Relaxed structures from a DFT study of perovskite SrTiO3 with 4 Ca for Sr in 8 formula units; one quasi-random cell, (111) film at 0% biaxial strain

They can include metastable forms, forms that only their symmetry keeps from distorting, and reference structures, such as a clean host or a free molecule. Many lattices were held, and may come from another functional. Learned potentials proposed many of the starting structures, and made any amorphous part.

A crystal, started in the perovskite structure (4 Ca, 24 O, 4 Sr and 8 Ti atoms), loosely relaxed in PBEsol while clamped as a (111) film:
40
Lattice="7.7097 -0.016 -0.0015 -0.0163 7.7101 -0.0015 -0.0163 -0.016 7.7246" pbc="T T T"
Sr 0.095 0.01 0.021
Sr 3.944 -0.002 0.028
Ca 7.627 3.84 0.108
Ca 3.735 3.857 0.093
O 3.843 2.014 1.627
O 5.834 3.855 1.601
O 3.834 5.704 1.63
O 1.971 0.008 1.688
Ti 1.932 1.935 2.007
Ti 5.713 1.945 1.99
Ti 5.703 5.741 1.985
Ti 1.919 5.774 2.008
O -0.008 1.922 2.115
O -0.016 5.809 2.111
O 5.65 0 2.205
O 1.949 3.861 2.237
Sr 0.009 0.002 3.849
O 2.211 1.673 3.85
O 5.505 2.224 3.84
O 5.502 5.478 3.839
O 2.192 6.045 3.849
Ca 3.88 -0.006 3.912
Sr 7.573 3.843 3.897
Ca 3.699 3.846 4.031
O 5.548 -0.005 5.527
O 1.794 3.856 5.46
O -0.005 1.78 5.571
O -0.014 5.944 5.574
Ti 1.89 1.943 5.86
Ti 5.745 1.924 5.872
Ti 1.876 5.743 5.857
Ti 5.736 5.743 5.874
O 2.086 0.002 6.037
O 3.847 2.181 6.024
O 3.838 5.524 6.02
O 6.025 3.847 6.052
O 5.966 1.658 7.704
O 1.675 2.242 7.708
O 1.667 5.461 7.706
O 5.948 6.028 7.705

A crystal, started in the perovskite structure (4 Ca, 24 O, 4 Sr and 8 Ti atoms), relaxed in PBEsol while clamped as a (111) film:
40
Lattice="7.7777 -0.0204 -0.0362 0.0516 7.7057 -0.0362 0.0516 -0.0204 7.6899" pbc="T T T"
O 0.12 2.218 1.62
O 0.147 5.515 1.622
O 6.141 0.001 1.694
Ti 1.933 1.958 1.848
Ti 1.975 5.704 1.834
O 1.821 0.02 1.93
Ti 5.791 1.878 1.905
O 2.439 3.859 1.865
Ti 5.798 5.776 1.894
O 5.683 3.855 2.044
O 4.018 6.07 2.111
O 3.997 1.663 2.179
Sr 0.054 -0.008 3.822
O 6.227 1.824 3.784
O 1.849 2.017 3.804
Ca 3.86 3.729 3.787
Sr 7.752 3.834 3.768
O 1.885 5.724 3.786
O 6.238 5.882 3.767
Ca 3.606 7.684 3.77
O 4.018 1.654 5.415
O 4.04 6.06 5.436
O 5.704 3.844 5.513
Ti 5.824 5.764 5.642
O 1.845 0.01 5.695
Ti 5.813 1.866 5.671
O 2.464 3.848 5.72
Ti 2.002 5.694 5.734
Ti 1.958 1.948 5.765
O 6.169 -0.01 5.894
O 0.147 2.206 6.001
O 0.176 5.502 5.971
O 2.397 1.904 7.647
O 5.672 2.123 7.631
Ca 3.927 3.827 7.628
Ca 7.447 3.827 7.615
O 5.719 5.557 7.616
O 2.396 5.798 7.628
Sr 0.192 7.656 7.631
Sr 4.008 -0.029 7.652

A crystal, started in the perovskite structure (4 Ca, 24 O, 4 Sr and 8 Ti atoms), relaxed in r2SCAN+rVV10 while clamped as a (111) film:
40
Lattice="7.7805 -0.0206 -0.031 0.0454 7.7145 -0.031 0.0454 -0.0206 7.7041" pbc="T T T"
O 0.116 2.205 1.639
O 0.137 5.526 1.63
O 6.127 -0.008 1.713
Ti 1.966 5.728 1.84
O 1.831 0.006 1.922
Ti 5.785 1.894 1.915
Ti 1.94 1.973 1.858
O 2.413 3.858 1.882
Ti 5.803 5.792 1.899
O 5.682 3.851 2.043
O 4.013 6.047 2.135
O 3.99 1.666 2.167
Sr 0.055 -0.003 3.829
Ca 3.583 -0.013 3.815
O 6.204 1.819 3.797
O 1.849 1.988 3.814
Ca 3.867 3.821 3.797
Sr 7.765 3.836 3.782
O 1.874 5.727 3.799
O 6.223 5.873 3.782
O 4.033 6.038 5.441
O 4.009 1.655 5.451
O 5.7 3.841 5.542
O 1.852 -0.004 5.72
Ti 5.806 1.882 5.684
O 2.436 3.848 5.726
Ti 5.826 5.78 5.664
Ti 1.962 1.963 5.772
Ti 1.99 5.718 5.751
O 6.153 -0.019 5.899
O 0.14 2.193 6
O 0.162 5.513 5.985
Ca 3.929 3.835 7.647
Ca 7.469 3.827 7.636
O 5.707 5.563 7.638
O 2.387 5.78 7.648
Sr 0.126 -0.019 7.681
Sr 3.996 -0.023 7.666
O 2.369 1.911 7.664
O 5.681 2.107 7.651

A crystal, started in the perovskite structure (4 Ca, 24 O, 4 Sr and 8 Ti atoms), relaxed in LDA while clamped as a (111) film:
40
Lattice="7.6835 -0.0182 -0.0229 0.0383 7.627 -0.0229 0.0383 -0.0182 7.6222" pbc="T T T"
O 0.1 2.195 1.612
O 0.118 5.452 1.612
O 6.062 -0.005 1.665
Ti 1.92 1.95 1.842
O 2.41 3.815 1.833
Ti 1.945 5.661 1.831
O 1.788 0.009 1.946
Ti 5.721 1.875 1.9
Ti 5.732 5.727 1.891
O 5.595 3.81 2.067
O 3.947 6.004 2.121
O 3.93 1.633 2.162
Sr 0.055 -0.003 3.789
Ca 3.518 -0.015 3.778
O 6.137 1.781 3.764
O 1.817 2.018 3.777
Ca 3.791 3.75 3.764
Sr 7.638 3.798 3.754
O 1.842 5.621 3.766
O 6.148 5.835 3.753
O 3.946 1.624 5.385
O 3.964 5.996 5.394
O 5.609 3.801 5.457
O 1.805 0 5.618
Ti 5.737 1.864 5.634
Ti 5.751 5.716 5.617
Ti 1.938 1.942 5.714
O 2.429 3.806 5.705
Ti 1.965 5.653 5.696
O 6.083 -0.014 5.878
O 0.12 2.184 5.949
O 0.139 5.44 5.932
Sr 3.972 -0.021 7.59
O 2.339 1.852 7.586
O 5.581 2.123 7.577
Ca 3.866 3.796 7.573
Ca 7.347 3.79 7.567
O 5.608 5.469 7.567
O 2.344 5.76 7.575
Sr 0.193 7.604 7.577
